Relaxed crystal structures

MnCo (P4/mmm), relaxed in revTPSS:
{"group": "P4/mmm", "cell": {"a": 2.476, "c": 3.469}, "sites": [["Mn", "1a", 0, 0, 0], ["Co", "1d", 0.5, 0.5, 0.5]]}
